Relaxed crystal structures

Cs2NaEuBr6 (Fm-3m), relaxed in PBE:
{"group": "Fm-3m", "cell": {"a": 11.607}, "sites": [["Cs", "8c", 0.25, 0.25, 0.25], ["Eu", "4a", 0, 0, 0], ["Na", "4b", 0.5, 0.5, 0.5], ["Br", "24e", 0.2471, 0, 0]]}

Cs2BaEuBr6 (P21/c), relaxed in PBE:
{"group": "P2_1/n", "cell": {"a": 8.409, "b": 8.719, "c": 12.056, "beta": 90.31}, "sites": [["Cs", "4e", 0.9809, 0.06, 0.2506], ["Eu", "2b", 0.5, 0, 0], ["Ba", "2c", 0, 0.5, 0], ["Br", "4e", 0.0913, 0.4731, 0.2577], ["Br", "4e", 0.696, 0.2866, 0.049], ["Br", "4e", 0.7112, 0.3004, 0.453]]}

Ba2EuI4Br2 (P-1), relaxed in PBE:
{"group": "P-1", "cell": {"a": 8.529, "b": 8.599, "c": 9.093, "alpha": 90.84, "beta": 117.71, "gamma": 119.75}, "sites": [["Eu", "1a", 0, 0, 0], ["Ba", "2i", 0.3438, 0.679, 0.0088], ["Br", "2i", 0.4451, 0.0708, 0.1916], ["I", "2i", 0.1614, 0.4011, 0.2403], ["I", "2i", 0.8495, 0.7584, 0.2401]]}

Ba2EuI5Br (P1), relaxed in PBE:
{"group": "P1", "cell": {"a": 8.621, "b": 8.654, "c": 9.112, "alpha": 90.23, "beta": 117.95, "gamma": 119.89}, "sites": [["Eu", "1a", 0.006, 0.001, 0.003], ["Ba", "1a", 0.3424, 0.6772, 0.0165], ["Ba", "1a", 0.6605, 0.3288, 0.0008], ["Br", "1a", 0.4458, 0.0689, 0.1942], ["I", "1a", 0.5288, 0.9182, 0.7696], ["I", "1a", 0.1539, 0.3922, 0.241], ["I", "1a", 0.8447, 0.6021, 0.7682], ["I", "1a", 0.8471, 0.7628, 0.2411], ["I", "1a", 0.1599, 0.249, 0.7686]]}
